Relaxed crystal structures

Cd2ZnSe3 (Imm2), relaxed in r2SCANh:
{"group": "Imm2", "cell": {"a": 4.203, "b": 12.66, "c": 5.987}, "sites": [["Cd", "4d", 0, 0.3367, 0], ["Zn", "2a", 0, 0, 0.0008], ["Se", "2b", 0, 0.5, 0.7239], ["Se", "4d", 0, 0.1588, 0.7667]]}

Cd2Zn3S5 (C2), relaxed in r2SCAN+rVV10:
{"group": "I2", "cell": {"a": 8.808, "b": 5.567, "c": 8.734, "beta": 89.33}, "sites": [["Zn", "2a", 0, 0, 0], ["Cd", "4c", 0.2003, -0.001, 0.4051], ["Zn", "4c", 0.3945, -0.0023, 0.797], ["S", "4c", 0.0826, 0.2478, 0.1965], ["S", "4c", 0.1921, 0.7654, 0.8889], ["S", "2b", 0.5, 0.2095, 0]]}

Cd2Zn3S5 (R3m), relaxed in r2SCAN+rVV10:
{"group": "R3m", "cell": {"a": 3.912, "c": 48.687}, "sites": [["Cd", "3a", 0, 0, 0], ["Cd", "3a", 0, 0, 0.4063], ["Zn", "3a", 0, 0, 0.2021], ["Zn", "3a", 0, 0, 0.5979], ["Zn", "3a", 0, 0, 0.8062], ["S", "3a", 0, 0, 0.0514], ["S", "3a", 0, 0, 0.2499], ["S", "3a", 0, 0, 0.458], ["S", "3a", 0, 0, 0.6454], ["S", "3a", 0, 0, 0.8539]]}
